Relaxed point defects in VAlB4 (Cmcm)

Each is one defect in a periodic cell, named by the atoms that it adds and removes. Nearby atoms may have rearranged, and its site needn't be the most stable one. Unless it was free, the lattice is the bulk crystal's, which may come from another functional.

One interstitial H atom (Al4B16HV4, net moment 0.2 μB), relaxed in r2SCAN with the lattice free:
25
Lattice="0 -5.9465 0.0071 3.2447 -8.9135 -5.1275 12.979 -17.8271 -10.255" pbc="T T T"
B 14.581 -27.48 -13.231
B 14.592 -24.512 -13.23
V 12.978 -24.535 -11.549
Al 12.978 -21.555 -11.524
B 11.319 -23.028 -10.674
B 11.355 -20.067 -10.672
B 11.356 -21.536 -9.822
B 11.313 -18.558 -9.826
V 9.733 -20.039 -8.967
Al 9.733 -17.063 -8.959
B 8.129 -18.566 -8.104
B 8.118 -15.598 -8.102
B 8.127 -17.099 -7.255
B 8.102 -14.12 -7.263
Al 6.488 -15.629 -6.401
V 6.488 -12.651 -6.407
B 4.902 -14.115 -5.547
B 4.866 -11.154 -5.545
B 4.865 -12.623 -4.694
H 3.243 -9.606 -4.719
B 4.908 -9.645 -4.698
Al 3.243 -11.266 -3.765
V 3.243 -8.13 -3.818
B 1.605 -8.186 -2.128
B 1.629 -5.206 -2.135
